Relaxed structures: amorphous SiO2/HfO2 with an oxide layer of 75% Al and 25% Th

Each slab has the added oxide between SiO2 below and HfO2 above. Learned potentials melted, quenched and relaxed it. DFT then relaxed only its middle, for up to 12 steps.

A slab (Al6Hf24O109Si24Th2), relaxed in r2SCAN:
165
Lattice="10.5 0 0 0 10.5 0 0 0 29" pbc="T T F"
O 7.487 4.775 5.298
O 4.785 4.361 5.407
O 6.222 2.207 5.57
O 9.976 4.324 5.731
O 2.153 3.563 5.767
O 9.567 6.902 5.763
Si 6.265 3.812 5.856
O 1.538 8.068 5.983
O 0.274 1.742 6.056
Si 8.825 5.439 6.06
O 6.051 10.086 6.13
O 8.296 1.01 6.223
O 9.984 9.557 6.152
Si 0.625 3.317 6.301
Si 3.409 4.463 6.29
O 2.889 5.972 6.311
O 4.306 8.141 6.387
Si 10.488 8.053 6.501
Si 9.77 0.587 6.644
Si 6.728 1.001 6.553
Si 2.859 7.511 6.751
Si 5.507 8.925 7.133
O 6.395 3.799 7.476
O 8.242 5.737 7.547
O 6.797 7.999 7.571
O 3.838 4.085 7.824
O 0.604 3.731 7.855
O 6.477 1.127 8.181
O 0.049 7.833 8.152
O 9.853 0.628 8.251
O 2.609 7.785 8.335
Si 7.15 6.618 8.364
Si 5.287 4.387 8.486
O 4.895 9.647 8.451
O 5.663 5.964 8.552
Si 5.285 0.559 9.098
O 3.992 1.523 9.106
Si 1.233 8.121 9.204
Si 1.123 3.424 9.361
Si 0.138 0.563 9.649
O 1.123 1.833 9.64
O 0.99 9.658 9.752
O 2.609 3.727 9.919
O 5.196 3.681 9.942
O 7.812 6.721 9.864
Si 3.865 2.746 10.177
O 0.205 4.454 10.198
O 1.08 7.062 10.426
O 5.843 0.467 10.603
O 9.613 0.977 10.862
O 6.441 8.479 11.025
Si 0.574 5.694 11.17
Si 7.559 7.338 11.351
O 3.776 2.046 11.608
Si 6.189 9.895 11.731
O 8.818 8.1 12.033
O 1.916 5.292 12.075
O 9.924 5.787 12.254
Si 9.784 1.408 12.433
O 6.956 6.325 12.502
O 7.422 10.395 12.665
O 0.279 2.643 12.806
O 5.01 9.705 12.817
O 2.415 8.61 12.905
O 4.328 6.456 12.991
Al 2.663 6.862 12.966
O 10.181 0.039 13.156
Si 3.803 1.929 13.209
Al 1.463 3.921 13.225
Al 8.852 9.433 13.155
O 8.481 1.993 13.34
Si 5.768 6.392 13.66
O 2.847 0.691 13.801
O 5.306 1.878 13.772
O 2.927 3.168 13.766
Al 6.925 1.341 14.222
Si 2.533 9.582 14.18
O 1.626 6.509 14.284
Th 9.649 6.533 14.382
Si 5.347 9.305 14.36
O 6.061 7.844 14.46
O 0.546 4.372 14.684
O 8.769 8.681 14.719
O 5.941 5.305 14.815
Hf 9.529 2.914 14.941
O 8.542 4.63 15.039
O 3.922 9.287 15.083
O 6.447 10.268 15.061
O 1.473 9.5 15.373
O 7.56 2.213 15.714
Hf 1.944 5.462 16.02
O 0.398 2.079 16.052
Th 2.55 1.819 16.315
O 3.083 3.912 16.307
O 0.26 7.043 16.324
O 8.025 6.731 16.433
Hf 7.568 8.754 16.447
Hf 7.034 4.911 16.47
O 3.11 6.988 16.581
O 7.885 0.069 17.267
Hf 1.794 8.558 17.269
Al 6.865 1.675 17.388
O 5.797 8.584 17.369
Al 4.546 7.358 17.532
O 5.187 0.925 17.637
O 6.112 3.396 17.641
O 1.787 0.091 17.748
O 0.926 5.098 17.686
O 8.666 4.664 17.785
O 5.437 5.87 17.806
Hf 9.786 6.593 18.082
O 8.633 8.382 18.255
O 2.426 2.613 18.538
O 3.553 8.517 18.46
O 0.714 7.833 18.686
O 7.958 1.892 18.868
Hf 4.879 10.015 18.956
Hf 5.208 4.403 19.169
Hf 8.482 10.199 19.177
Hf 1.495 4.257 19.378
Hf 1.496 1.054 19.469
Hf 8.74 3.619 19.487
O 0.105 2.722 19.56
O 3.348 5.04 19.786
O 10.29 0.087 19.886
O 3.345 0.361 19.942
O 6.927 4.857 19.921
O 10.183 5.316 19.864
O 6.647 10.259 19.889
O 1.554 3.943 21.544
O 5.056 3.94 21.542
O 8.551 3.942 21.541
O 1.558 9.193 21.548
O 5.051 9.191 21.541
O 8.553 9.191 21.544
O 1.553 1.221 21.74
O 5.051 1.219 21.741
O 8.553 1.218 21.738
O 1.554 6.471 21.738
O 5.054 6.468 21.736
O 8.554 6.47 21.738
Hf 3.302 0.106 22.03
Hf 6.801 0.107 22.026
Hf 10.303 0.108 22.029
Hf 3.303 5.356 22.024
Hf 6.803 5.356 22.025
Hf 10.303 5.358 22.026
Hf 1.553 2.694 23.128
Hf 5.053 2.694 23.129
Hf 8.552 2.694 23.126
Hf 1.555 7.942 23.13
Hf 5.054 7.943 23.126
Hf 8.554 7.943 23.129
O 3.304 3.989 23.5
O 6.803 3.99 23.502
O 10.3 3.99 23.5
O 3.307 9.238 23.506
O 6.801 9.24 23.501
O 10.302 9.239 23.504
O 3.301 1.547 23.555
O 6.803 1.548 23.551
O 10.302 1.549 23.553
O 3.305 6.795 23.551
O 6.804 6.797 23.55
O 10.304 6.797 23.553

A slab (Al6Hf24O109Si24Th2), relaxed in r2SCAN:
165
Lattice="10.5 0 0 0 10.5 0 0 0 29" pbc="T T F"
O 8.751 1.072 5.382
O 0.899 1.515 5.499
O 9.747 3.645 5.59
O 7.981 8.925 5.66
O 6.188 0.344 5.86
O 3.649 1.097 5.914
O 9.071 6.394 5.866
Si 9.928 2.061 5.97
Si 7.746 10.481 6.099
O 7.373 4.471 6.238
Si 8.949 4.845 6.371
Si 2.13 1.106 6.497
Si 8.864 7.868 6.541
O 10.311 8.581 6.62
Si 5.07 1.144 6.712
O 5.533 2.681 6.878
O 1.906 10.106 7.074
Si 6.373 3.944 7.389
O 9.815 1.931 7.599
O 2.064 2.247 7.631
O 8.029 0.079 7.705
O 5.334 5.141 7.73
Si 0.784 9.171 7.757
O 9.45 4.824 7.928
O 8.181 7.773 8.026
O 4.922 0.519 8.212
O 1.421 7.861 8.443
Si 9.256 0.728 8.537
O 7.304 3.575 8.682
O 10.433 10.126 8.769
O 3.167 4.187 8.879
Si 4.35 5.271 8.998
Si 2.384 2.801 9.094
O 3.718 6.763 9.078
Si 8.473 4.63 9.213
Si 2.173 7.081 9.605
Si 8.214 7.496 9.628
O 7.659 5.952 9.656
Si 4.478 0.744 9.762
O 3.132 1.611 9.868
O 8.9 1.263 10.018
O 1.11 3.123 9.998
O 1.316 5.771 9.992
O 5.178 4.84 10.292
O 9.495 4.35 10.442
O 9.632 7.62 10.441
O 5.579 1.71 10.464
O 7.416 8.561 10.583
Si 0.604 4.494 10.672
O 4.204 9.914 10.656
O 2.282 8.058 10.881
Si 8.965 1.113 11.637
Al 8.838 8.657 11.646
Si 5.783 4.885 11.741
Si 3.344 8.98 11.675
O 6.917 3.626 11.847
Si 6.247 2.059 11.862
O 7.405 0.986 12.133
O 6.377 6.316 12.136
O 9.661 10.198 12.074
O 1.104 4.51 12.225
O 9.483 2.403 12.423
O 4.293 7.935 12.46
O 4.624 4.577 12.808
O 8.798 5.473 12.772
O 2.416 9.731 12.783
Al 8.593 3.76 13.087
Si 5.63 7.348 13.128
O 5.302 2.113 13.159
O 9.248 8.034 13.314
O 6.63 8.536 13.495
Si 1.051 4.873 13.791
Si 9.384 6.493 13.814
O 0.571 6.482 13.923
Th 0.739 9.195 14.047
O 10.259 4.12 14.417
O 5.281 6.576 14.546
O 7.676 3.644 14.624
O 4.787 10.423 14.64
Al 5.715 1.429 14.651
O 2.385 4.63 14.655
Th 4.588 4.569 14.928
O 7.132 0.447 14.962
Al 6.277 9.282 14.975
O 9.687 0.233 15.284
O 8.839 6.184 15.36
O 1.814 0.55 15.507
O 2.455 8.363 15.473
Al 8.976 4.188 15.706
O 5.263 2.487 15.966
O 7.9 8.897 16.048
Hf 3.496 9.996 16.035
Si 8.271 10.48 16.002
Al 0.353 1.254 16.14
O 0.038 8.335 16.234
O 5.296 8.71 16.317
O 9.806 2.652 16.357
Hf 8.998 7.362 17.07
Hf 1.729 7.517 17.211
O 7.773 0.657 17.439
O 8.57 4.467 17.495
O 0.235 6.115 17.495
O 3.475 6.246 17.52
O 4.095 0.74 17.557
O 7.053 6.75 17.69
O 0.05 0.778 17.792
O 5.428 4.505 17.768
Hf 5.175 7.478 17.811
O 3.318 8.811 17.922
Hf 5.299 2.424 18.023
Hf 9.046 2.369 18.215
O 8.796 8.859 18.735
O 0.99 8.368 18.83
O 7.136 2.957 18.913
O 3.666 3.069 18.925
Hf 7.149 5.026 18.923
O 0.001 3.251 19.141
Hf 3.752 4.977 19.189
O 5.619 8.897 19.179
Hf 0.115 5.143 19.262
Hf 0.174 10.029 19.306
Hf 7.314 10.053 19.275
Hf 3.82 10.228 19.27
O 5.538 0.916 19.682
O 1.969 5.801 19.741
O 8.872 5.987 19.742
O 5.4 6.089 19.73
O 1.995 0.444 19.765
O 8.909 0.833 19.806
O 0.218 4.845 21.415
O 3.71 4.838 21.412
O 7.211 4.839 21.41
O 0.21 10.095 21.41
O 3.712 10.09 21.408
O 7.216 10.088 21.408
O 0.213 2.122 21.601
O 3.713 2.115 21.605
O 7.215 2.115 21.604
O 0.215 7.371 21.604
O 3.713 7.364 21.607
O 7.215 7.365 21.605
Hf 1.961 1.004 21.89
Hf 5.463 1.002 21.892
Hf 8.965 1.003 21.893
Hf 1.963 6.252 21.899
Hf 5.463 6.251 21.895
Hf 8.965 6.254 21.894
Hf 0.214 3.588 22.996
Hf 3.712 3.587 22.995
Hf 7.214 3.587 22.994
Hf 0.214 8.841 22.994
Hf 3.714 8.838 22.992
Hf 7.215 8.838 22.993
O 1.961 2.439 23.419
O 5.464 2.439 23.418
O 8.965 2.439 23.421
O 1.964 4.882 23.375
O 5.462 4.88 23.368
O 8.961 4.88 23.366
O 1.964 7.692 23.422
O 5.464 7.69 23.419
O 8.965 7.689 23.421
O 1.962 10.133 23.363
O 5.463 10.131 23.364
O 8.962 10.131 23.368

A slab (Al6Hf24O109Si24Th2), relaxed in r2SCAN:
165
Lattice="10.5 0 0 0 10.5 0 0 0 30" pbc="T T F"
O 8.5 3.417 5.437
O 6.526 1.433 5.955
Si 7.221 2.867 6.356
O 3.839 0.305 6.524
O 5.876 3.805 6.569
Si 9.366 3.855 6.826
Si 5.399 0.698 6.921
O 0.466 3.497 7.046
O 9.153 5.465 6.978
O 6.089 9.77 7.189
O 1.533 9.385 7.376
Si 2.679 0.043 7.672
O 8.234 2.994 7.708
O 3.312 3.668 7.669
O 7.688 7.738 7.767
O 1.906 1.447 7.904
Si 4.943 3.433 7.88
Si 1.785 3.06 7.971
O 5.182 1.82 8.111
Si 8.811 6.591 8.099
O 10.291 7.312 8.291
Si 6.584 8.789 8.356
Si 1.046 8.331 8.555
O 2.461 7.602 8.998
O 5.242 8.067 8.979
O 3.459 9.999 9.018
O 5.672 4.279 9.059
O 8.081 5.749 9.297
O 7.314 9.8 9.405
O 1.367 3.552 9.467
Si 3.756 8.474 9.55
O 0.505 9.265 9.769
Si 7.038 4.626 9.915
O 7.741 3.234 10.394
O 8.774 8.58 11.047
Si 7.58 9.66 10.976
Si 1.688 3.376 11.06
O 0.571 7.231 11.187
O 3.822 8.53 11.168
Si 10.378 8.717 11.154
O 6.476 5.324 11.263
O 3.273 3.128 11.404
O 7.87 0.671 11.468
Si 7.444 2.228 11.652
O 6.354 8.959 11.728
O 0.822 2.255 11.81
O 5.813 2.259 11.858
O 1.1 4.716 11.896
Si 4.96 8.421 12.333
Si 0.507 6.166 12.352
Si 4.465 2.862 12.508
O 0.072 9.516 12.493
Si 5.82 5.506 12.705
O 4.981 6.852 12.722
O 9.428 6.042 12.763
O 8.348 2.763 12.886
O 4.824 4.31 13.154
O 2.179 0.02 13.657
Th 10.37 2.884 13.68
O 1.334 6.68 13.651
O 4.749 9.181 13.71
O 4.026 1.934 13.765
O 6.988 5.579 13.83
Al 0.623 9.912 14.042
Si 8.522 5.938 14.111
Si 3.109 0.848 14.606
O 10.071 0.76 14.763
O 9.274 4.707 14.855
O 1.547 4.469 15.07
Si 1.657 6.096 15.122
O 8.475 7.253 15.092
Al 5.302 9.57 15.28
O 6.617 0.212 15.383
O 0.492 8.954 15.429
O 2.119 1.878 15.452
O 3.051 6.598 15.709
O 3.953 0.1 15.766
O 6.983 2.97 16.026
O 10.109 2.754 16.143
Al 9.84 7.934 16.059
O 0.417 6.477 16.199
Si 9.952 1.173 16.342
Si 6.886 1.394 16.421
O 5.656 7.999 16.361
Th 3.181 3.196 16.758
Hf 10.101 4.62 16.779
Al 4.336 6.809 16.807
O 5.187 5.217 16.947
O 8.422 0.942 17
Al 6.752 4.351 17.043
Al 7.318 7.372 17.009
O 8.113 5.566 17.083
O 8.687 8.448 17.325
O 0.319 0.598 17.556
O 5.803 1.433 17.616
O 1.456 4.356 17.602
O 3.137 1.624 18.447
O 3.579 6.774 18.513
O 9.629 3.829 18.626
O 6.764 6.93 18.725
O 6.734 4.255 18.829
Hf 8.845 10.203 18.799
O 3.527 4.21 18.884
O 3.358 9.572 18.871
O 10.37 6.267 19.017
O 0.1 9.166 19.05
O 6.815 9.753 18.966
Hf 1.63 0.179 19.145
Hf 4.993 0.346 19.086
Hf 1.814 5.558 19.204
Hf 5.152 5.435 19.364
Hf 8.433 5.372 19.372
O 9.293 1.302 19.826
O 1.492 1.774 20.365
Hf 10.205 2.891 20.416
Hf 6.811 8.246 20.433
O 4.852 1.612 20.496
Hf 3.37 2.848 20.459
Hf 10.32 7.865 20.523
Hf 3.427 8.234 20.45
O 1.764 7.043 20.574
O 1.523 4.295 20.726
O 8.482 6.919 20.674
O 5.102 7.003 20.66
O 8.648 9.358 20.748
O 5.095 9.503 20.848
O 4.811 4.34 20.948
O 1.754 9.581 20.906
O 8.756 4.246 20.954
O 3.343 8.338 22.548
O 3.341 3.086 22.557
O 6.838 3.09 22.559
O 10.344 3.094 22.555
O 6.842 8.342 22.552
O 10.342 8.343 22.556
O 6.844 0.369 22.745
O 10.344 0.37 22.742
O 3.342 5.612 22.744
O 6.844 5.616 22.747
O 3.344 0.365 22.75
O 10.341 5.621 22.753
Hf 1.589 4.502 23.039
Hf 5.092 4.497 23.038
Hf 8.593 4.504 23.04
Hf 1.593 9.752 23.034
Hf 5.094 9.751 23.034
Hf 8.594 9.753 23.035
Hf 3.343 1.835 24.141
Hf 6.844 1.835 24.14
Hf 10.344 1.837 24.137
Hf 3.344 7.085 24.131
Hf 6.843 7.088 24.135
Hf 10.343 7.091 24.141
O 1.589 3.129 24.513
O 5.088 3.13 24.517
O 8.595 3.129 24.51
O 1.595 8.381 24.507
O 5.092 8.38 24.506
O 8.592 8.382 24.508
O 1.591 0.687 24.563
O 5.096 0.688 24.562
O 8.594 0.687 24.563
O 1.595 5.939 24.564
O 5.093 5.939 24.558
O 8.591 5.94 24.569

A slab (Al6Hf24O109Si24Th2), relaxed in r2SCAN:
165
Lattice="10.5 0 0 0 10.5 0 0 0 29" pbc="T T F"
O 1.021 2.878 5.516
O 8.848 3.365 5.496
O 9.662 0.844 5.647
O 8.934 8.699 5.643
O 3.728 3.622 5.682
O 1.872 5.429 5.703
O 8.555 5.945 5.726
O 5.6 1.878 5.984
Si 10.038 2.383 6.036
O 6.349 4.383 5.978
Si 2.183 3.877 6.112
Si 7.954 4.515 6.242
O 3.03 7.819 6.33
Si 5.149 3.364 6.43
Si 9.135 7.288 6.445
Si 8.817 10.15 6.378
O 4.617 9.996 6.499
O 7.244 10.468 6.495
O 0.26 7.228 6.623
Si 1.817 6.752 6.658
Si 5.798 0.552 6.875
Si 4.233 8.568 7.165
O 5.679 7.827 7.36
O 10.024 2.492 7.664
O 2.139 3.711 7.732
O 8.223 7.359 7.804
O 8.171 4.303 7.858
O 9.385 9.998 7.88
O 4.959 3.397 8.057
O 2.187 6.271 8.169
O 5.723 0.973 8.457
Si 6.803 7.678 8.529
Si 9.48 3.697 8.606
O 0.044 4.913 8.708
O 3.749 8.803 8.679
O 1.15 9.013 8.677
Si 1.66 4.864 8.765
Si 5.063 2.249 9.213
Si 10.202 9.527 9.161
O 6.851 9.023 9.444
O 6.35 6.473 9.514
Si 2.485 8.93 9.646
O 3.631 1.787 9.734
O 10.354 0.439 10.055
O 7.768 0.844 10.144
O 9.254 3.015 10.073
O 9.52 8.404 10.068
Si 9.178 1.451 10.222
O 2.116 4.786 10.277
O 5.888 2.734 10.493
O 2.31 10.282 10.477
Si 6.964 10.012 10.719
O 2.683 7.802 10.764
Si 2.731 1.239 10.954
O 1.605 2.396 11.088
Si 6.35 6.355 11.146
O 5.74 10.497 11.547
Si 2.241 3.844 11.599
O 7.8 6.937 11.582
Si 8.938 8.08 11.578
O 6.316 4.869 11.693
O 3.849 3.777 11.812
O 5.027 7.063 11.762
Si 5.447 3.525 11.858
O 8.023 9.43 11.866
Si 3.563 7.656 12.148
O 3.245 1.039 12.476
O 10.139 7.819 12.541
O 1.456 4.285 12.872
O 3.995 9.07 12.855
O 2.504 7.005 13.158
O 5.846 2.857 13.252
Si 3.01 10.244 13.446
Al 1.068 7.963 13.506
O 1.525 9.675 13.525
O 8.06 1.249 13.759
Th 6.344 10.461 13.867
Al 0.583 4.073 14.329
O 9.675 5.133 14.284
O 3.799 0.149 14.792
O 0.149 2.456 14.829
Hf 5.922 3.576 15.18
O 5.785 5.541 15.151
O 0.468 7.824 15.171
Hf 8.98 1.768 15.431
O 3.859 3.119 15.389
O 6.505 8.832 15.487
O 5.95 1.397 15.56
O 9.048 10.151 15.704
Al 4.224 1.46 15.832
O 7.844 3.458 15.84
O 1.276 4.889 15.786
Hf 9.922 6.158 15.834
O 8.15 7.078 15.995
Al 0.15 9.362 16.015
Hf 6.133 6.929 16.465
O 1.526 10.262 16.463
Al 8.075 8.826 16.604
Th 2.772 4.068 17.222
O 5.699 3.366 17.402
O 9.777 8.615 17.411
O 3.725 1.491 17.519
O 4.284 5.991 17.502
O 9.074 2.043 17.588
O 9.516 5.123 17.567
O 4.205 8.722 17.744
Hf 7.886 3.806 17.926
O 6.882 5.681 17.99
O 6.976 8.408 17.999
Hf 2.698 10.228 18.034
Al 3.187 7.217 18.404
O 1.891 5.904 18.471
O 1.12 3.342 18.615
O 1.893 8.43 18.742
O 6.441 0.456 18.817
O 1.189 0.369 19.131
Hf 5.277 1.995 19.08
Hf 10.305 1.838 19.177
Hf 5.381 5.176 19.234
Hf 0.148 5.255 19.22
Hf 5.608 9.21 19.189
Hf 10.489 8.951 19.257
O 6.654 3.523 19.597
O 3.982 3.714 19.569
O 4.065 0.141 19.71
O 9.289 0.063 19.728
O 9.288 3.664 19.699
O 9.752 7.08 19.711
O 4.365 7.07 19.761
O 0.067 1.877 21.338
O 0.068 5.372 21.342
O 0.068 8.877 21.34
O 5.32 1.879 21.357
O 5.318 5.378 21.357
O 5.32 8.873 21.356
O 2.792 1.876 21.544
O 8.039 1.873 21.541
O 2.793 5.372 21.547
O 8.038 5.374 21.535
O 2.794 8.877 21.546
O 8.039 8.873 21.532
Hf 3.908 0.126 21.839
Hf 9.156 0.123 21.819
Hf 3.91 3.623 21.843
Hf 9.156 3.624 21.82
Hf 3.911 7.125 21.84
Hf 9.158 7.123 21.819
Hf 1.315 1.873 22.928
Hf 6.575 1.872 22.939
Hf 1.319 5.371 22.93
Hf 6.575 5.373 22.936
Hf 1.319 8.874 22.927
Hf 6.577 8.871 22.934
O 0.023 0.129 23.293
O 5.279 0.126 23.311
O 0.025 3.623 23.294
O 5.281 3.627 23.316
O 0.026 7.124 23.294
O 5.279 7.125 23.316
O 2.465 0.124 23.36
O 7.723 0.118 23.353
O 2.467 3.621 23.364
O 7.723 3.624 23.352
O 2.466 7.124 23.356
O 7.724 7.123 23.35

A slab (Al6Hf24O109Si24Th2), relaxed in r2SCAN:
165
Lattice="10.5 0 0 0 10.5 0 0 0 29" pbc="T T F"
O 0.058 4.29 5.245
O 0.013 8.662 5.237
O 8.322 10.027 5.316
O 9.067 2.102 5.354
O 1.52 6.485 5.488
O 8.272 7.332 5.511
O 6.614 1.457 5.635
O 2.605 4.09 5.61
O 2.578 8.879 5.577
O 8.034 4.657 5.707
Si 9.26 3.594 5.914
Si 9.034 8.709 5.887
Si 8.101 0.973 5.99
Si 1.323 4.971 5.985
Si 1.286 8.006 5.966
O 4.821 10.1 6
O 4.25 2.17 6.094
O 4.728 7.453 6.131
O 4.949 4.838 6.433
Si 3.943 8.838 6.427
Si 5.319 1.043 6.49
Si 3.852 3.66 6.523
Si 8.076 6.075 6.514
Si 5.199 6.271 7.137
O 6.773 6.34 7.398
O 9.481 3.463 7.531
O 9.126 8.83 7.511
O 8.233 0.871 7.613
O 1.112 4.947 7.613
O 9.29 6.03 7.596
O 1.049 8.034 7.578
O 3.565 8.89 8.006
O 5.707 0.946 8.081
O 3.523 3.583 8.083
Si 10.117 4.784 8.235
Si 10.39 8.672 8.514
O 4.507 6.543 8.585
O 0.176 10.27 8.616
Si 7.152 0.854 8.832
O 1.491 1.993 8.86
Si 2.776 2.944 9.322
Si 3.943 7.918 9.285
Si 0.802 0.758 9.682
O 9.809 4.797 9.83
O 7.571 10.138 9.839
O 6.79 2.062 9.896
O 0.112 7.976 9.924
O 3.969 2.255 10.153
O 2.191 4.129 10.246
O 2.629 7.706 10.217
O 4.977 8.548 10.364
O 10.194 1.561 10.518
O 1.622 10.178 10.661
Si 5.422 1.971 10.846
Si 1.399 8.542 10.818
Si 8.95 4.839 11.21
O 7.366 5.03 11.176
O 5.148 0.464 11.312
Si 7.874 9.964 11.44
Si 2.835 4.636 11.64
O 4.346 5.163 11.573
O 9.029 8.863 11.576
Si 5.116 9.425 11.741
Si 9.656 1.868 12.004
O 8.376 0.856 12.125
O 5.723 2.894 12.1
O 9.287 3.482 12.102
Al 5.916 4.605 12.071
O 9.422 6.153 12.159
O 0.873 8.164 12.309
O 6.664 9.239 12.264
O 1.819 5.64 12.374
Si 9.804 7.746 12.428
O 2.627 3.376 12.767
O 4.042 9.168 12.902
O 0.325 1.544 13.068
Al 1.916 1.976 13.605
O 6.262 5.098 13.812
Al 1.76 4.8 13.892
O 9.218 7.883 13.941
Al 3.662 9.744 14.519
O 2.957 0.911 14.553
O 7.673 0.591 14.746
O 0.199 5.25 14.705
Th 8.325 5.757 14.659
O 3.104 5.428 14.859
O 1.581 3.126 14.969
Hf 8.373 9.316 15.287
O 4.921 2.738 15.373
O 2.59 8.626 15.449
Hf 5.066 4.83 15.475
O 5.15 9.838 15.491
O 7.344 7.609 15.646
Al 0.177 3.847 15.78
Al 3 6.94 15.803
Hf 6.149 1.022 15.877
O 8.953 3.815 15.933
O 4.747 6.833 16.043
O 10.08 9.194 16.189
Hf 3.156 2.374 16.429
O 6.795 5.014 16.488
O 1.599 1.127 16.995
O 7.258 9.98 17.025
O 1.843 6.653 17.129
Hf 5.949 8.077 17.184
O 3.926 4.204 17.341
O 7.117 2.074 17.385
O 0.902 3.752 17.355
Th 1.284 9.201 17.439
O 4.326 1.251 17.558
Hf 7.966 3.919 17.776
O 4.173 8.96 17.935
O 9.395 5.431 18.372
O 7.627 7.829 18.373
O 10.04 0.047 18.501
Hf 1.095 5.446 18.54
Hf 8.119 0.724 18.584
Hf 0.691 1.857 18.632
O 9.272 2.53 18.579
O 5.345 6.653 18.575
Hf 4.48 5.132 19.093
Hf 4.292 10.419 19.099
O 0.453 7.428 19.247
O 2.144 0.265 19.347
O 6.569 3.987 19.436
O 6.296 0.066 19.486
O 1.965 3.339 19.462
Hf 8.988 7.151 19.464
O 2.656 5.902 19.831
O 8.378 1.102 20.636
O 0.469 1.598 20.826
O 0.264 4.947 20.936
O 3.603 9.48 20.86
O 8.465 5.936 21.03
O 5.048 5.15 21.146
O 8.637 8.767 21.085
O 5.953 8.524 21.227
Hf 1.556 3.319 21.392
Hf 6.54 3.631 21.412
Hf 1.842 10.473 21.427
Hf 6.982 10.37 21.494
O 5.845 1.71 21.567
Hf 1.448 6.58 21.649
O 0.99 8.549 21.763
O 2.869 1.869 21.919
Hf 7.12 7.053 22.174
Hf 9.54 1.555 22.337
O 2.484 4.775 22.398
O 8.173 3.05 22.459
Hf 9.328 4.863 22.554
Hf 4.328 8.69 22.63
Hf 9.713 8.833 22.796
O 0.36 0.105 22.948
O 7.05 5.126 22.861
O 3.031 7.103 22.856
O 8.362 0.011 23.003
Hf 4.455 1.46 23
O 0.136 3.243 22.98
Hf 4.338 5.363 22.961
O 10.412 6.523 23.04
O 5.646 10.271 23.12
O 3.133 10.252 23.16
O 5.417 7.076 23.394
O 4.785 3.41 23.475
O 8.179 7.811 23.567

A slab (Al6Hf24O109Si24Th2), relaxed in r2SCAN:
165
Lattice="10.5 0 0 0 10.5 0 0 0 29" pbc="T T F"
O 4.976 3.59 5.436
O 7.311 4.863 5.488
O 5.118 6.359 5.496
O 6.064 8.851 5.548
O 5.819 0.955 5.637
O 8.697 2.614 5.742
O 8.28 0.032 5.769
O 0.345 1.408 5.815
O 3.318 1.573 5.914
Si 5.746 4.946 5.952
Si 4.845 2.131 6.188
O 9.864 5.05 6.245
Si 5.002 7.804 6.226
O 3.46 8.271 6.151
Si 6.719 10.214 6.173
Si 9.296 1.217 6.318
Si 8.514 4.124 6.3
Si 1.825 1.175 6.492
O 1.703 10.051 6.498
O 1.164 7.209 6.703
Si 2.095 8.552 6.978
Si 0.31 5.913 7.277
O 5.679 4.941 7.585
O 5.481 2.404 7.698
O 1.847 2.175 7.78
O 7.958 3.794 7.796
O 5.318 7.782 7.826
O 6.62 9.999 7.81
O 9.252 0.925 7.948
O 1.253 4.799 8.01
Si 6.4 3.652 8.269
O 9.771 6.56 8.303
O 2.117 8.838 8.576
Si 1.799 3.466 8.759
Si 5.643 9.071 8.759
O 8.858 8.914 8.977
O 4.357 10.012 9.077
Si 8.997 0.032 9.226
O 0.371 3.161 9.544
Si 9.541 7.58 9.561
Si 3.129 9.154 9.734
O 6.649 3.128 9.871
O 2.936 3.566 9.895
O 10.444 0.22 9.966
O 7.799 0.668 10.074
O 6.254 8.566 10.157
O 3.765 7.904 10.511
O 0.313 8.192 10.463
O 8.637 6.787 10.616
Si 7.454 2.047 10.917
Si 0.562 9.7 11.012
O 2.258 9.883 10.976
Si 10.393 3.373 11.059
O 8.943 2.676 11.312
Si 5.176 8.171 11.317
Si 2.803 3.039 11.473
O 10.298 4.943 11.465
O 3.56 1.642 11.645
O 1.22 2.84 11.889
Si 9.243 6.066 11.957
O 5.556 6.883 12.114
O 4.925 9.612 12.147
Al 3.406 0.094 12.303
O 6.754 1.434 12.269
O 3.523 4.156 12.415
O 0.146 10.276 12.444
O 8.037 5.396 12.772
O 9.974 7.211 12.835
Hf 6.369 10.33 13.685
Si 9.848 0.028 13.838
O 8.378 9.857 13.812
O 3.002 10.345 13.94
Si 3.581 4.143 14.039
Th 6.504 6.337 14.008
O 6.148 8.492 14.279
Al 9.804 7.827 14.423
O 9.787 1.497 14.453
O 2.456 5.222 14.524
O 3.26 2.699 14.593
O 5.019 4.621 14.669
O 0.218 9.381 14.742
O 8.474 6.915 15.114
O 5.323 0.578 15.226
O 2.701 7.77 15.156
Al 2.071 9.416 15.184
Al 3.564 1.208 15.387
Al 9.316 2.793 15.507
O 8.038 4.074 15.545
Si 1.976 6.378 15.487
O 0.358 6.804 15.487
O 0.025 4.097 15.662
Al 9.286 5.433 15.711
O 2.074 0.473 16.054
Th 5.856 3.946 16.965
O 4.246 1.906 17.081
O 1.848 5.819 17.076
O 6.972 1.988 17.197
O 9.617 2.14 17.176
O 6.987 5.976 17.187
O 4.468 5.938 17.252
O 1.684 9.014 17.287
O 6.962 9.195 17.294
O 4.436 9.171 17.362
O 9.749 9.177 17.418
O 9.658 5.725 17.469
Hf 0.662 0.4 17.604
Hf 5.758 0.366 17.563
O 1.569 2.268 17.59
Hf 0.521 3.931 17.712
Hf 5.767 7.548 17.728
Hf 0.425 7.475 17.771
Hf 8.312 2.144 18.821
Hf 3.159 2.215 18.845
Hf 3.229 5.713 18.83
O 7.256 3.952 18.857
Hf 8.216 5.727 18.908
Hf 3.094 9.146 18.854
Hf 8.337 9.251 18.858
O 1.991 0.361 19.088
O 7.185 0.436 19.124
O 4.495 3.891 19.133
O 1.999 4.13 19.069
O 1.945 7.365 19.133
O 7.168 7.491 19.212
O 4.513 0.496 19.268
O 9.752 0.508 19.266
O 9.748 3.867 19.293
O 4.501 7.465 19.345
O 9.695 7.439 19.35
O 3.353 2.198 20.976
O 8.604 2.194 20.975
O 3.355 5.691 20.971
O 8.603 5.696 20.971
O 3.353 9.207 20.968
O 8.601 9.206 20.967
O 0.628 2.196 21.174
O 5.879 2.193 21.165
O 0.626 5.693 21.168
O 5.877 5.689 21.171
O 0.626 9.198 21.164
O 5.875 9.193 21.168
Hf 4.76 0.443 21.456
Hf 10.01 0.446 21.459
Hf 4.76 3.94 21.462
Hf 10.012 3.943 21.462
Hf 4.766 7.441 21.458
Hf 10.013 7.446 21.455
Hf 2.097 2.195 22.562
Hf 7.343 2.191 22.557
Hf 2.098 5.693 22.553
Hf 7.348 5.69 22.556
Hf 2.097 9.198 22.552
Hf 7.348 9.195 22.553
O 3.386 0.446 22.93
O 8.635 0.443 22.932
O 3.388 3.945 22.934
O 8.636 3.945 22.93
O 3.39 7.447 22.923
O 8.64 7.447 22.924
O 0.944 0.443 22.986
O 6.193 0.443 22.982
O 0.947 3.947 22.988
O 6.196 3.939 22.986
O 0.951 7.446 22.976
O 6.201 7.441 22.983
